Relaxed surfaces of Mg2Ir5SiB2 (P4/mbm)

Miller indices refer to the conventional cell with roughly a = 9.3 Å, c = 2.9 Å. A slab's termination, or an adsorbate's site, needn't be the most stable one. Unless it was free, the lattice is the bulk crystal's, which may come from another functional.

A (110) slab (16 B, 40 Ir, 16 Mg and 8 Si atoms), relaxed in RPBE:
80
Lattice="5.8471 0 0 0 13.3654 0 0 0 27.6854" pbc="T T F"
Si 0 6.85 7.446
Si 0 13.198 7.446
B 2.924 10.024 7.742
Mg 0 3.341 8.232
Mg 2.924 3.341 8.217
Ir 1.481 8.578 8.212
Ir 4.366 8.578 8.212
Ir 1.481 11.47 8.212
Ir 4.366 11.47 8.212
B 0 10.024 8.715
Ir 1.452 0.934 9.023
Ir 4.395 0.934 9.023
Ir 1.452 5.749 9.023
Ir 4.395 5.749 9.023
B 0 1.637 10.43
B 0 5.046 10.43
B 2.924 1.668 10.469
Ir 1.467 3.341 10.527
Ir 4.38 3.341 10.527
B 2.924 5.015 10.469
Mg 2.924 7.68 10.462
Mg 2.924 12.368 10.462
Mg 0 7.681 10.576
Ir 1.455 10.024 10.557
Ir 4.392 10.024 10.557
Mg 0 12.367 10.576
Ir 1.463 0.935 11.974
Ir 4.384 0.935 11.974
Ir 1.463 5.747 11.974
Ir 4.384 5.747 11.974
B 0 10.024 12.113
B 2.924 10.024 12.131
Mg 0 3.341 12.844
Mg 2.924 3.341 12.856
Ir 1.464 8.563 12.939
Ir 4.383 8.563 12.939
Ir 1.464 11.485 12.939
Ir 4.383 11.485 12.939
Si 2.924 0.002 13.834
Si 2.924 6.681 13.834
Si 0 6.684 13.851
Si 0 13.364 13.851
Ir 1.459 1.881 14.747
Ir 4.388 1.881 14.747
Ir 1.459 4.802 14.747
Ir 4.388 4.802 14.747
Mg 0 10.024 14.83
Mg 2.924 10.024 14.841
B 0 3.341 15.555
B 2.924 3.341 15.572
Ir 1.461 7.618 15.712
Ir 4.386 7.618 15.712
Ir 1.461 12.43 15.712
Ir 4.386 12.43 15.712
Mg 2.924 0.998 17.109
Ir 1.469 3.341 17.128
Ir 4.378 3.341 17.128
Mg 2.924 5.684 17.109
Mg 0 0.997 17.223
Mg 0 5.685 17.223
B 0 8.35 17.216
Ir 1.456 10.024 17.158
Ir 4.391 10.024 17.158
B 0 11.698 17.216
B 2.924 8.32 17.255
B 2.924 11.728 17.255
Ir 1.471 7.616 18.662
Ir 4.376 7.616 18.662
Ir 1.471 12.432 18.662
Ir 4.376 12.432 18.662
B 2.924 3.341 18.971
Ir 1.443 1.895 19.473
Ir 4.404 1.895 19.473
Ir 1.443 4.788 19.473
Ir 4.404 4.788 19.473
Mg 0 10.024 19.469
Mg 2.924 10.024 19.454
B 0 3.341 19.943
Si 2.924 0.168 20.239
Si 2.924 6.515 20.239

A (110) slab with CO added as an adsorbate (32 B, 1 C, 80 Ir, 32 Mg, 1 O and 16 Si atoms), relaxed in RPBE with the first 84 atoms held:
162
Lattice="11.6942 0 0 0 13.3654 0 0 0 27.6854" pbc="T T F"
Si 0 6.85 6.196
Si 5.847 6.85 6.196
Si 0 13.198 6.196
Si 5.847 13.198 6.196
B 2.924 10.024 6.492
B 8.771 10.024 6.492
Mg 0 3.341 6.982
Mg 2.924 3.341 6.967
Mg 5.847 3.341 6.982
Mg 8.771 3.341 6.967
Ir 1.481 8.578 6.962
Ir 4.366 8.578 6.962
Ir 7.328 8.578 6.962
Ir 10.213 8.578 6.962
Ir 1.481 11.47 6.962
Ir 4.366 11.47 6.962
Ir 7.328 11.47 6.962
Ir 10.213 11.47 6.962
B 0 10.024 7.465
B 5.847 10.024 7.465
Ir 1.452 0.934 7.773
Ir 4.395 0.934 7.773
Ir 7.299 0.934 7.773
Ir 10.242 0.934 7.773
Ir 1.452 5.749 7.773
Ir 4.395 5.749 7.773
Ir 7.299 5.749 7.773
Ir 10.242 5.749 7.773
B 0 1.637 9.18
B 5.847 1.637 9.18
B 2.924 1.668 9.219
B 8.771 1.668 9.219
B 0 5.046 9.18
B 2.924 5.015 9.219
B 5.847 5.046 9.18
B 8.771 5.015 9.219
Mg 2.924 7.68 9.212
Mg 8.771 7.68 9.212
Mg 2.924 12.368 9.212
Mg 8.771 12.368 9.212
Ir 1.467 3.341 9.277
Ir 4.38 3.341 9.277
Ir 7.314 3.341 9.277
Ir 10.227 3.341 9.277
Mg 0 7.681 9.326
Mg 5.847 7.681 9.326
Ir 1.455 10.024 9.307
Ir 4.392 10.024 9.307
Ir 7.302 10.024 9.307
Ir 10.239 10.024 9.307
Mg 0 12.367 9.326
Mg 5.847 12.367 9.326
Ir 1.463 0.935 10.724
Ir 4.384 0.935 10.724
Ir 7.31 0.935 10.724
Ir 10.232 0.935 10.724
Ir 1.463 5.747 10.724
Ir 4.384 5.747 10.724
Ir 7.31 5.747 10.724
Ir 10.232 5.747 10.724
B 0 10.024 10.863
B 2.924 10.024 10.881
B 5.847 10.024 10.863
B 8.771 10.024 10.881
Mg 0 3.341 11.594
Mg 2.924 3.341 11.606
Mg 5.847 3.341 11.594
Mg 8.771 3.341 11.606
Ir 1.464 8.563 11.689
Ir 4.383 8.563 11.689
Ir 7.311 8.563 11.689
Ir 10.23 8.563 11.689
Ir 1.464 11.485 11.689
Ir 4.383 11.485 11.689
Ir 7.311 11.485 11.689
Ir 10.23 11.485 11.689
Si 2.924 0.002 12.584
Si 8.771 0.002 12.584
Si 0 6.684 12.601
Si 2.924 6.681 12.584
Si 5.847 6.684 12.601
Si 8.771 6.681 12.584
Si 0 13.364 12.601
Si 5.847 13.364 12.601
Ir 1.458 1.885 13.489
Ir 4.388 1.882 13.49
Ir 7.307 1.882 13.49
Ir 10.236 1.885 13.489
Ir 1.459 4.814 13.499
Ir 4.389 4.807 13.495
Ir 7.305 4.807 13.495
Ir 10.235 4.814 13.499
Mg 0 10.027 13.597
Mg 2.916 10.024 13.608
Mg 5.847 10.024 13.582
Mg 8.778 10.024 13.608
B 0 3.34 14.299
B 2.925 3.343 14.316
B 5.847 3.339 14.295
B 8.769 3.343 14.316
Ir 1.469 7.624 14.507
Ir 4.392 7.626 14.467
Ir 7.303 7.626 14.467
Ir 10.226 7.624 14.507
Ir 1.461 12.416 14.46
Ir 4.388 12.426 14.458
Ir 7.306 12.426 14.458
Ir 10.233 12.416 14.46
Mg 2.936 1.017 15.825
Mg 8.759 1.017 15.825
Mg 0 1.018 15.94
Ir 1.469 3.349 15.869
Ir 4.382 3.347 15.869
Ir 7.312 3.347 15.869
Ir 10.225 3.349 15.869
Mg 2.929 5.679 15.854
Mg 8.765 5.679 15.854
B 0 8.372 15.906
Ir 4.392 10.028 15.924
Ir 7.302 10.028 15.924
Mg 5.847 1.004 15.959
Mg 0 5.679 15.974
Mg 5.847 5.7 15.986
B 2.922 8.344 15.996
B 5.847 8.335 15.984
B 8.773 8.344 15.996
Ir 1.437 10.032 15.985
Ir 10.257 10.032 15.985
B 0 11.738 15.979
B 2.939 11.738 15.997
B 5.847 11.704 15.96
B 8.755 11.738 15.997
Ir 4.322 7.634 17.422
Ir 7.372 7.634 17.422
Ir 4.387 12.443 17.413
Ir 7.307 12.443 17.413
Ir 1.509 12.513 17.387
Ir 10.185 12.513 17.387
Ir 1.4 7.631 17.526
Ir 10.294 7.631 17.526
B 2.932 3.328 17.716
B 8.762 3.328 17.716
Ir 1.451 1.895 18.21
Ir 4.415 1.892 18.221
Ir 7.279 1.892 18.221
Ir 10.243 1.895 18.21
Ir 1.452 4.754 18.23
Ir 4.416 4.764 18.212
Ir 7.278 4.764 18.212
Ir 10.242 4.754 18.23
Mg 5.847 10.027 18.23
Mg 2.942 10.072 18.206
Mg 8.752 10.072 18.206
Mg 0 10.636 18.421
B 0 3.324 18.708
B 5.847 3.327 18.739
C 0 8.209 18.836
Si 2.948 0.184 19.01
Si 8.746 0.184 19.01
Si 2.959 6.448 19.012
Si 8.735 6.448 19.012
O 0 9.052 19.761

A (110) slab with CO added as an adsorbate (32 B, 1 C, 80 Ir, 32 Mg, 1 O and 16 Si atoms), relaxed in RPBE with the first 84 atoms held:
162
Lattice="11.6942 0 0 0 13.3654 0 0 0 27.6854" pbc="T T F"
Si 0 6.85 6.196
Si 5.847 6.85 6.196
Si 0 13.198 6.196
Si 5.847 13.198 6.196
B 2.924 10.024 6.492
B 8.771 10.024 6.492
Mg 0 3.341 6.982
Mg 2.924 3.341 6.967
Mg 5.847 3.341 6.982
Mg 8.771 3.341 6.967
Ir 1.481 8.578 6.962
Ir 4.366 8.578 6.962
Ir 7.328 8.578 6.962
Ir 10.213 8.578 6.962
Ir 1.481 11.47 6.962
Ir 4.366 11.47 6.962
Ir 7.328 11.47 6.962
Ir 10.213 11.47 6.962
B 0 10.024 7.465
B 5.847 10.024 7.465
Ir 1.452 0.934 7.773
Ir 4.395 0.934 7.773
Ir 7.299 0.934 7.773
Ir 10.242 0.934 7.773
Ir 1.452 5.749 7.773
Ir 4.395 5.749 7.773
Ir 7.299 5.749 7.773
Ir 10.242 5.749 7.773
B 0 1.637 9.18
B 5.847 1.637 9.18
B 2.924 1.668 9.219
B 8.771 1.668 9.219
B 0 5.046 9.18
B 2.924 5.015 9.219
B 5.847 5.046 9.18
B 8.771 5.015 9.219
Mg 2.924 7.68 9.212
Mg 8.771 7.68 9.212
Mg 2.924 12.368 9.212
Mg 8.771 12.368 9.212
Ir 1.467 3.341 9.277
Ir 4.38 3.341 9.277
Ir 7.314 3.341 9.277
Ir 10.227 3.341 9.277
Mg 0 7.681 9.326
Mg 5.847 7.681 9.326
Ir 1.455 10.024 9.307
Ir 4.392 10.024 9.307
Ir 7.302 10.024 9.307
Ir 10.239 10.024 9.307
Mg 0 12.367 9.326
Mg 5.847 12.367 9.326
Ir 1.463 0.935 10.724
Ir 4.384 0.935 10.724
Ir 7.31 0.935 10.724
Ir 10.232 0.935 10.724
Ir 1.463 5.747 10.724
Ir 4.384 5.747 10.724
Ir 7.31 5.747 10.724
Ir 10.232 5.747 10.724
B 0 10.024 10.863
B 2.924 10.024 10.881
B 5.847 10.024 10.863
B 8.771 10.024 10.881
Mg 0 3.341 11.594
Mg 2.924 3.341 11.606
Mg 5.847 3.341 11.594
Mg 8.771 3.341 11.606
Ir 1.464 8.563 11.689
Ir 4.383 8.563 11.689
Ir 7.311 8.563 11.689
Ir 10.23 8.563 11.689
Ir 1.464 11.485 11.689
Ir 4.383 11.485 11.689
Ir 7.311 11.485 11.689
Ir 10.23 11.485 11.689
Si 2.924 0.002 12.584
Si 8.771 0.002 12.584
Si 0 6.684 12.601
Si 2.924 6.681 12.584
Si 5.847 6.684 12.601
Si 8.771 6.681 12.584
Si 0 13.364 12.601
Si 5.847 13.364 12.601
Ir 1.458 1.883 13.509
Ir 4.39 1.88 13.499
Ir 7.308 1.88 13.506
Ir 10.231 1.894 13.542
Ir 1.462 4.806 13.508
Ir 4.39 4.802 13.503
Ir 7.302 4.804 13.503
Ir 10.233 4.803 13.527
Mg 0 10.025 13.575
Mg 2.922 10.025 13.585
Mg 5.847 10.024 13.57
Mg 8.772 10.024 13.583
B 2.935 3.341 14.291
B 5.848 3.336 14.32
B 8.76 3.344 14.305
B 11.69 3.349 14.293
Ir 1.465 7.614 14.462
Ir 4.379 7.615 14.457
Ir 7.309 7.615 14.456
Ir 10.234 7.616 14.46
Ir 1.464 12.432 14.461
Ir 4.384 12.434 14.46
Ir 7.31 12.436 14.462
Ir 10.231 12.435 14.462
Mg 2.915 0.999 15.877
Mg 8.782 1.006 15.892
Mg 11.689 0.989 15.946
Ir 4.357 3.341 15.878
Ir 1.443 3.358 15.886
Ir 7.329 3.351 15.883
Mg 2.912 5.691 15.904
Mg 8.774 5.705 15.885
B 0.01 8.349 15.94
B 5.839 8.347 15.926
Ir 1.456 10.026 15.897
Ir 4.39 10.023 15.893
Ir 7.304 10.023 15.893
Ir 10.238 10.025 15.895
B 5.848 11.688 15.932
Mg 5.848 1 15.966
Ir 10.221 3.422 15.965
Mg 0.007 5.718 16.023
Mg 5.843 5.684 15.974
B 2.914 8.324 16.005
B 8.777 8.33 15.984
B 0.002 11.691 15.957
B 2.923 11.722 15.998
B 8.769 11.724 15.998
Ir 4.379 7.642 17.405
Ir 7.302 7.635 17.388
Ir 1.463 7.671 17.442
Ir 10.232 7.672 17.422
Ir 1.47 12.403 17.42
Ir 4.389 12.407 17.408
Ir 7.306 12.406 17.412
Ir 10.227 12.404 17.415
B 0.021 3.29 17.695
B 2.962 3.314 17.8
B 8.774 3.285 17.76
Ir 1.484 1.825 18.168
Ir 10.24 1.801 18.205
Ir 4.427 1.864 18.233
Ir 7.285 1.866 18.234
Ir 7.297 4.749 18.237
Ir 1.511 4.779 18.235
Ir 4.437 4.776 18.229
Mg 0.003 10.038 18.224
Mg 2.923 10.027 18.197
Mg 5.844 10.027 18.205
Mg 8.77 10.034 18.195
Ir 10.308 4.717 18.495
B 5.853 3.314 18.729
Si 8.738 6.542 18.876
Si 2.964 0.113 18.982
Si 8.739 0.106 18.985
Si 2.963 6.531 18.958
C 10.747 4.834 20.319
O 11.013 4.845 21.451

A (110) slab (32 B, 80 Ir, 32 Mg and 16 Si atoms), relaxed in RPBE with the first 84 atoms held:
160
Lattice="11.6942 0 0 0 13.3654 0 0 0 27.6854" pbc="T T F"
Si 0 6.85 6.196
Si 5.847 6.85 6.196
Si 0 13.198 6.196
Si 5.847 13.198 6.196
B 2.924 10.024 6.492
B 8.771 10.024 6.492
Mg 0 3.341 6.982
Mg 2.924 3.341 6.967
Mg 5.847 3.341 6.982
Mg 8.771 3.341 6.967
Ir 1.481 8.578 6.962
Ir 4.366 8.578 6.962
Ir 7.328 8.578 6.962
Ir 10.213 8.578 6.962
Ir 1.481 11.47 6.962
Ir 4.366 11.47 6.962
Ir 7.328 11.47 6.962
Ir 10.213 11.47 6.962
B 0 10.024 7.465
B 5.847 10.024 7.465
Ir 1.452 0.934 7.773
Ir 4.395 0.934 7.773
Ir 7.299 0.934 7.773
Ir 10.242 0.934 7.773
Ir 1.452 5.749 7.773
Ir 4.395 5.749 7.773
Ir 7.299 5.749 7.773
Ir 10.242 5.749 7.773
B 0 1.637 9.18
B 5.847 1.637 9.18
B 2.924 1.668 9.219
B 8.771 1.668 9.219
B 0 5.046 9.18
B 2.924 5.015 9.219
B 5.847 5.046 9.18
B 8.771 5.015 9.219
Mg 2.924 7.68 9.212
Mg 8.771 7.68 9.212
Mg 2.924 12.368 9.212
Mg 8.771 12.368 9.212
Ir 1.467 3.341 9.277
Ir 4.38 3.341 9.277
Ir 7.314 3.341 9.277
Ir 10.227 3.341 9.277
Mg 0 7.681 9.326
Mg 5.847 7.681 9.326
Ir 1.455 10.024 9.307
Ir 4.392 10.024 9.307
Ir 7.302 10.024 9.307
Ir 10.239 10.024 9.307
Mg 0 12.367 9.326
Mg 5.847 12.367 9.326
Ir 1.463 0.935 10.724
Ir 4.384 0.935 10.724
Ir 7.31 0.935 10.724
Ir 10.232 0.935 10.724
Ir 1.463 5.747 10.724
Ir 4.384 5.747 10.724
Ir 7.31 5.747 10.724
Ir 10.232 5.747 10.724
B 0 10.024 10.863
B 2.924 10.024 10.881
B 5.847 10.024 10.863
B 8.771 10.024 10.881
Mg 0 3.341 11.594
Mg 2.924 3.341 11.606
Mg 5.847 3.341 11.594
Mg 8.771 3.341 11.606
Ir 1.464 8.563 11.689
Ir 4.383 8.563 11.689
Ir 7.311 8.563 11.689
Ir 10.23 8.563 11.689
Ir 1.464 11.485 11.689
Ir 4.383 11.485 11.689
Ir 7.311 11.485 11.689
Ir 10.23 11.485 11.689
Si 2.924 0.002 12.584
Si 8.771 0.002 12.584
Si 0 6.684 12.601
Si 2.924 6.681 12.584
Si 5.847 6.684 12.601
Si 8.771 6.681 12.584
Si 0 13.364 12.601
Si 5.847 13.364 12.601
Ir 1.459 1.881 13.497
Ir 4.388 1.881 13.497
Ir 7.306 1.881 13.497
Ir 10.235 1.881 13.497
Ir 1.459 4.806 13.498
Ir 4.388 4.805 13.498
Ir 7.306 4.805 13.498
Ir 10.235 4.806 13.498
Mg 0 10.026 13.578
Mg 2.923 10.025 13.589
Mg 5.847 10.025 13.578
Mg 8.771 10.025 13.589
B 0 3.342 14.302
B 2.924 3.342 14.319
B 5.847 3.342 14.303
B 8.77 3.342 14.319
Ir 1.462 7.624 14.463
Ir 4.385 7.623 14.462
Ir 7.309 7.623 14.462
Ir 10.232 7.624 14.463
Ir 1.462 12.429 14.461
Ir 4.386 12.428 14.461
Ir 7.309 12.428 14.461
Ir 10.232 12.429 14.461
Mg 2.924 1.001 15.856
Mg 8.77 1.001 15.856
Ir 1.47 3.344 15.876
Ir 4.377 3.344 15.876
Ir 7.317 3.344 15.876
Ir 10.224 3.344 15.876
Mg 2.923 5.688 15.858
Mg 8.771 5.688 15.858
Ir 1.456 10.027 15.91
Ir 4.39 10.026 15.909
Ir 7.304 10.026 15.909
Ir 10.238 10.027 15.91
Mg 0 1.001 15.965
Mg 5.847 1.001 15.967
Mg 0 5.689 15.97
Mg 5.847 5.688 15.967
B 2.924 8.324 16.007
B 8.771 8.324 16.007
B 0 8.355 15.956
B 5.847 8.353 15.958
B 0 11.7 15.96
B 2.924 11.73 16.005
B 5.847 11.698 15.96
B 8.77 11.73 16.005
Ir 1.465 7.624 17.417
Ir 4.379 7.622 17.414
Ir 7.315 7.622 17.414
Ir 10.229 7.624 17.417
Ir 1.47 12.436 17.41
Ir 4.378 12.433 17.412
Ir 7.316 12.433 17.412
Ir 10.224 12.436 17.41
B 2.924 3.344 17.728
B 8.771 3.344 17.728
Ir 1.439 1.898 18.219
Ir 4.409 1.898 18.219
Ir 7.286 1.898 18.219
Ir 10.256 1.898 18.219
Ir 1.438 4.79 18.221
Ir 4.408 4.79 18.219
Ir 7.286 4.79 18.219
Ir 10.256 4.79 18.221
Mg 0 10.026 18.216
Mg 2.923 10.026 18.199
Mg 5.847 10.026 18.213
Mg 8.771 10.026 18.199
B 0 3.342 18.699
B 5.847 3.344 18.701
Si 2.924 0.175 18.976
Si 8.771 0.175 18.976
Si 2.923 6.514 18.974
Si 8.771 6.514 18.974
